Relaxed structures: Ni6AlTe2

A uniaxial stress strained Ni6AlTe2 along [001]. Positive strain is tensile. Indices refer to the conventional cell of the ordered crystal (I4mm). The atoms and the rest of the lattice relaxed, so that the only stress is the imposed one.

Ni6AlTe2 (I4mm), relaxed in PBEsol (VASP):
{"group": "I4mm", "cell": {"a": 3.68, "c": 18.665}, "sites": [["Al", "2a", 0, 0, 0.5003], ["Ni", "2a", 0, 0, 0.6903], ["Ni", "2a", 0, 0, 0.9997], ["Ni", "4b", 0, 0.5, 0.089], ["Ni", "4b", 0, 0.5, 0.411], ["Te", "2a", 0, 0, 0.1837], ["Te", "2a", 0, 0, 0.8235]]}

Ni6AlTe2 (I4mm), -1.5% uniaxial strain along [001], relaxed in r2SCAN (VASP):
{"group": "I4mm", "cell": {"a": 3.727, "c": 18.53}, "sites": [["Al", "2a", 0, 0, 0.5004], ["Ni", "2a", 0, 0, 0.6902], ["Ni", "2a", 0, 0, 0.9998], ["Ni", "4b", 0, 0.5, 0.0875], ["Ni", "4b", 0, 0.5, 0.4124], ["Te", "2a", 0, 0, 0.1819], ["Te", "2a", 0, 0, 0.8253]]}

Ni6AlTe2 (I4mm), -1.5% uniaxial strain along [001], relaxed in PBEsol (VASP):
{"group": "I4mm", "cell": {"a": 3.704, "c": 18.385}, "sites": [["Al", "2a", 0, 0, 0.5004], ["Ni", "2a", 0, 0, 0.6887], ["Ni", "2a", 0, 0, 0.9999], ["Ni", "4b", 0, 0.5, 0.0889], ["Ni", "4b", 0, 0.5, 0.4113], ["Te", "2a", 0, 0, 0.1846], ["Te", "2a", 0, 0, 0.8234]]}

Ni6AlTe2 (I4mm), +1.5% uniaxial strain along [001], relaxed in r2SCAN (VASP):
{"group": "I4mm", "cell": {"a": 3.68, "c": 19.094}, "sites": [["Al", "2a", 0, 0, 0.5001], ["Ni", "2a", 0, 0, 0.6935], ["Ni", "2a", 0, 0, 0.9993], ["Ni", "4b", 0, 0.5, 0.0875], ["Ni", "4b", 0, 0.5, 0.4119], ["Te", "2a", 0, 0, 0.1802], ["Te", "2a", 0, 0, 0.8256]]}

Ni6AlTe2 (I4mm), +1.5% uniaxial strain along [001], relaxed in PBEsol (VASP):
{"group": "I4mm", "cell": {"a": 3.658, "c": 18.945}, "sites": [["Al", "2a", 0, 0, 0.5002], ["Ni", "2a", 0, 0, 0.692], ["Ni", "2a", 0, 0, 0.9994], ["Ni", "4b", 0, 0.5, 0.0889], ["Ni", "4b", 0, 0.5, 0.4108], ["Te", "2a", 0, 0, 0.1827], ["Te", "2a", 0, 0, 0.8237]]}

Ni6AlTe2 (I4mm), +3% uniaxial strain along [001], relaxed in r2SCAN (VASP):
{"group": "I4mm", "cell": {"a": 3.66, "c": 19.376}, "sites": [["Al", "2a", 0, 0, 0.5], ["Ni", "2a", 0, 0, 0.6952], ["Ni", "2a", 0, 0, 0.999], ["Ni", "4b", 0, 0.5, 0.0873], ["Ni", "4b", 0, 0.5, 0.4118], ["Te", "2a", 0, 0, 0.1792], ["Te", "2a", 0, 0, 0.8259]]}

Ni6AlTe2 (I4mm), +3% uniaxial strain along [001], relaxed in PBEsol (VASP):
{"group": "I4mm", "cell": {"a": 3.639, "c": 19.225}, "sites": [["Al", "2a", 0, 0, 0.5001], ["Ni", "2a", 0, 0, 0.6936], ["Ni", "2a", 0, 0, 0.9992], ["Ni", "4b", 0, 0.5, 0.0887], ["Ni", "4b", 0, 0.5, 0.4108], ["Te", "2a", 0, 0, 0.1815], ["Te", "2a", 0, 0, 0.824]]}

Ni6AlTe2 (I4mm), +3% uniaxial strain along [001], other dimensions held, relaxed in r2SCAN (VASP):
{"group": "I4mm", "cell": {"a": 3.703, "c": 19.376}, "sites": [["Al", "2a", 0, 0, 0.5001], ["Ni", "2a", 0, 0, 0.6944], ["Ni", "2a", 0, 0, 0.9992], ["Ni", "4b", 0, 0.5, 0.0867], ["Ni", "4b", 0, 0.5, 0.4126], ["Te", "2a", 0, 0, 0.1782], ["Te", "2a", 0, 0, 0.8269]]}

Ni6AlTe2 (I4mm), +3% uniaxial strain along [001], other dimensions held, relaxed in PBEsol (VASP):
{"group": "I4mm", "cell": {"a": 3.68, "c": 19.225}, "sites": [["Al", "2a", 0, 0, 0.5002], ["Ni", "2a", 0, 0, 0.693], ["Ni", "2a", 0, 0, 0.9993], ["Ni", "4b", 0, 0.5, 0.0883], ["Ni", "4b", 0, 0.5, 0.4114], ["Te", "2a", 0, 0, 0.1805], ["Te", "2a", 0, 0, 0.8249]]}
